Relaxed surfaces of In3GeO6 (Cmc21)

Miller indices refer to the conventional cell with roughly a = 8.8 Å, b = 10.8 Å, c = 5.7 Å. A slab's termination, or an adsorbate's site, needn't be the most stable one. Unless it was free, the lattice is the bulk crystal's, which may come from another functional.

A (110) slab with OH added as an adsorbate (Ge4HIn12O25), relaxed in RPBE with the first 28 atoms held:
42
Lattice="5.7323 0 0 0 7.0334 0 0 0 26.9563" pbc="T T F"
In 2.678 6.138 5.453
O 4.009 4.389 6.323
O 0.882 1.8 6.407
O 1.354 4.939 6.823
In 2.46 3.111 6.867
O 3.811 1.006 7.427
Ge 5.537 1.469 7.766
In 5.321 5.015 7.855
O 0.551 0.084 8.675
O 5.368 2.94 8.855
O 2.467 2.838 9.063
In 2.715 0.637 9.335
O 3.564 5.623 9.268
Ge 2.693 4.279 10.066
O 0.99 4.71 10.56
In 5.66 2.666 10.975
O 4.386 0.88 11.083
O 1.553 0.958 11.2
O 3.676 3.871 11.508
In 0.128 6.374 11.618
In 2.994 0.66 12.838
O 0.81 3.163 12.948
O 4.419 6.075 13.256
O 1.52 6.153 13.373
In 2.794 4.367 13.481
O 3.856 2.323 13.897
Ge 5.559 2.755 14.39
In 5.581 6.396 15.121
O 0.679 1.411 15.237
O 5.391 4.174 15.474
O 2.547 4.134 15.696
O 3.434 6.996 15.866
In 2.549 2.01 16.502
Ge 2.718 5.597 16.779
O 0.957 6.072 17.155
In 5.391 3.881 17.662
O 4.204 2.086 17.791
O 1.175 2.439 18.094
O 3.867 5.305 18.103
In 5.654 0.717 18.496
O 0.114 6.778 20.255
H 4.969 6.471 20.543

A (110) slab with OH added as an adsorbate (Ge4HIn12O25), relaxed in RPBE with the first 28 atoms held:
42
Lattice="5.7323 0 0 0 7.0334 0 0 0 26.9563" pbc="T T F"
In 2.678 6.138 5.453
O 4.009 4.389 6.323
O 0.882 1.8 6.407
O 1.354 4.939 6.823
In 2.46 3.111 6.867
O 3.811 1.006 7.427
Ge 5.537 1.469 7.766
In 5.321 5.015 7.855
O 0.551 0.084 8.675
O 5.368 2.94 8.855
O 2.467 2.838 9.063
In 2.715 0.637 9.335
O 3.564 5.623 9.268
Ge 2.693 4.279 10.066
O 0.99 4.71 10.56
In 5.66 2.666 10.975
O 4.386 0.88 11.083
O 1.553 0.958 11.2
O 3.676 3.871 11.508
In 0.128 6.374 11.618
In 2.994 0.66 12.838
O 0.81 3.163 12.948
O 4.419 6.075 13.256
O 1.52 6.153 13.373
In 2.794 4.367 13.481
O 3.856 2.323 13.897
Ge 5.559 2.755 14.39
In 5.581 6.396 15.121
O 0.691 1.411 15.174
O 5.347 4.093 15.601
O 2.441 4.096 15.668
O 3.917 6.702 16.416
In 2.061 2.049 16.799
Ge 2.613 5.481 16.813
O 1.165 6.548 16.879
In 4.845 3.673 18.107
In 5.131 0.345 18.248
O 3.636 1.868 18.155
O 0.587 2.163 18.309
O 3.035 4.789 18.367
O 5.593 5.486 19.242
H 0.834 5.435 19.345

A (110) slab with O added as an adsorbate (Ge4In12O25), relaxed in RPBE with the first 28 atoms held:
41
Lattice="5.7323 0 0 0 7.0334 0 0 0 26.9563" pbc="T T F"
In 2.678 6.138 5.453
O 4.009 4.389 6.323
O 0.882 1.8 6.407
O 1.354 4.939 6.823
In 2.46 3.111 6.867
O 3.811 1.006 7.427
Ge 5.537 1.469 7.766
In 5.321 5.015 7.855
O 0.551 0.084 8.675
O 5.368 2.94 8.855
O 2.467 2.838 9.063
In 2.715 0.637 9.335
O 3.564 5.623 9.268
Ge 2.693 4.279 10.066
O 0.99 4.71 10.56
In 5.66 2.666 10.975
O 4.386 0.88 11.083
O 1.553 0.958 11.2
O 3.676 3.871 11.508
In 0.128 6.374 11.618
In 2.994 0.66 12.838
O 0.81 3.163 12.948
O 4.419 6.075 13.256
O 1.52 6.153 13.373
In 2.794 4.367 13.481
O 3.856 2.323 13.897
Ge 5.559 2.755 14.39
In 5.581 6.396 15.121
O 0.797 1.377 14.94
O 5.297 4.108 15.526
O 2.411 3.783 16.034
O 3.94 0.282 16.052
In 2.162 1.577 16.702
O 1.305 6.451 16.683
Ge 2.096 4.98 17.36
In 4.993 3.464 17.9
In 4.743 0.226 18.029
O 0.491 1.692 18.048
O 3.718 5.306 18.188
O 3.501 1.987 18.331
O 0.893 4.571 18.594

A (110) slab with O added as an adsorbate (Ge4In12O25), relaxed in RPBE with the first 28 atoms held:
41
Lattice="5.7323 0 0 0 7.0334 0 0 0 26.9563" pbc="T T F"
In 2.678 6.138 5.453
O 4.009 4.389 6.323
O 0.882 1.8 6.407
O 1.354 4.939 6.823
In 2.46 3.111 6.867
O 3.811 1.006 7.427
Ge 5.537 1.469 7.766
In 5.321 5.015 7.855
O 0.551 0.084 8.675
O 5.368 2.94 8.855
O 2.467 2.838 9.063
In 2.715 0.637 9.335
O 3.564 5.623 9.268
Ge 2.693 4.279 10.066
O 0.99 4.71 10.56
In 5.66 2.666 10.975
O 4.386 0.88 11.083
O 1.553 0.958 11.2
O 3.676 3.871 11.508
In 0.128 6.374 11.618
In 2.994 0.66 12.838
O 0.81 3.163 12.948
O 4.419 6.075 13.256
O 1.52 6.153 13.373
In 2.794 4.367 13.481
O 3.856 2.323 13.897
Ge 5.559 2.755 14.39
In 5.581 6.396 15.121
O 0.638 1.454 15.292
O 5.242 4.187 15.379
O 2.307 4.09 15.54
O 3.867 6.543 16.479
Ge 2.503 5.398 16.774
O 1.071 6.455 16.902
In 1.919 2.309 17.107
O 2.602 4.268 18.137
In 5.013 0.148 18.347
O 3.497 1.704 18.354
O 0.376 2.027 18.479
In 4.614 3.563 18.669
O 5.124 5.411 19.378

A (110) slab with Cl added as an adsorbate (ClGe4In12O24), relaxed in RPBE with the first 28 atoms held:
41
Lattice="5.7323 0 0 0 7.0334 0 0 0 26.9563" pbc="T T F"
In 2.678 6.138 5.453
O 4.009 4.389 6.323
O 0.882 1.8 6.407
O 1.354 4.939 6.823
In 2.46 3.111 6.867
O 3.811 1.006 7.427
Ge 5.537 1.469 7.766
In 5.321 5.015 7.855
O 0.551 0.084 8.675
O 5.368 2.94 8.855
O 2.467 2.838 9.063
In 2.715 0.637 9.335
O 3.564 5.623 9.268
Ge 2.693 4.279 10.066
O 0.99 4.71 10.56
In 5.66 2.666 10.975
O 4.386 0.88 11.083
O 1.553 0.958 11.2
O 3.676 3.871 11.508
In 0.128 6.374 11.618
In 2.994 0.66 12.838
O 0.81 3.163 12.948
O 4.419 6.075 13.256
O 1.52 6.153 13.373
In 2.794 4.367 13.481
O 3.856 2.323 13.897
Ge 5.559 2.755 14.39
In 5.581 6.396 15.121
O 0.678 1.41 15.233
O 5.399 4.173 15.478
O 2.555 4.14 15.703
O 3.425 7.007 15.843
In 2.55 2.009 16.499
Ge 2.727 5.611 16.775
O 0.968 6.086 17.165
In 5.38 3.864 17.668
O 4.204 2.061 17.797
O 1.172 2.439 18.081
O 3.915 5.346 18.073
In 5.661 0.697 18.495
Cl 0.158 6.781 20.635
